Relaxed point defects in HfNbC2 (R3m)

Each is one defect in a periodic cell, named by the atoms that it adds and removes. Nearby atoms may have rearranged, and its site needn't be the most stable one. Unless it was free, the lattice is the bulk crystal's, which may come from another functional.

One C vacancy (C29Hf15Nb15), relaxed in r2SCAN:
59
Lattice="-4.7742 8.2691 0 7.957 -0.9188 -5.5296 -7.957 -0.9188 -5.5296" pbc="T T T"
Hf -4.789 6.434 -11.037
C 0.008 -0.011 -9.588
C -1.589 2.774 -9.556
C -3.185 5.506 -9.576
Nb 1.614 0.931 -8.153
Nb -1.604 0.952 -8.161
Nb -6.392 3.659 -8.15
Nb -3.159 3.667 -8.154
Nb 0.017 3.691 -8.151
Nb -8.005 6.425 -8.155
Nb -4.798 6.404 -8.16
Nb -1.581 6.436 -8.16
Nb -4.662 0.995 -8.095
C -0.011 0.006 -6.952
C -6.353 0.014 -6.912
C -3.185 0.001 -6.818
C 3.171 -0.003 -6.819
C -7.966 2.765 -6.795
C -4.76 2.751 -6.799
C -1.583 2.769 -6.814
C 1.611 2.752 -6.808
C -9.578 5.522 -6.818
C -6.375 5.499 -6.834
C -3.194 5.527 -6.827
C -0.006 5.513 -6.791
Hf -1.628 -0.921 -5.63
Hf 1.587 -0.92 -5.639
Hf -0.022 1.869 -5.626
Hf 3.27 1.882 -5.552
Hf -4.78 4.492 -5.581
Hf -4.791 -0.918 -5.529
Hf 4.761 -0.911 -5.516
Hf -9.527 1.84 -5.521
Hf -6.381 1.812 -5.524
Hf -3.166 1.829 -5.509
Hf -11.134 4.619 -5.528
Hf -7.956 4.604 -5.526
Hf -1.608 4.608 -5.522
Hf 1.588 4.584 -5.518
C -1.43 0.821 -4.089
C -0.135 0.075 -3.973
C -4.753 0.903 -4.03
C 4.728 0.924 -4.028
C -0.005 3.625 -4.032
C 3.162 3.634 -4.025
C -6.339 3.722 -4.034
C -3.207 3.68 -4.035
C 1.567 6.423 -4.03
C -7.891 6.459 -4.037
C -1.74 6.503 -4.043
Nb -3.186 1.827 -2.598
Nb -0.039 1.89 -2.576
Nb -4.781 4.46 -2.585
Nb -1.63 4.602 -2.613
Nb -6.427 7.353 -2.57
Nb -3.26 7.393 -2.609
C -4.785 6.409 -1.394
C -1.601 0.914 -1.275
C -3.191 3.661 -1.271
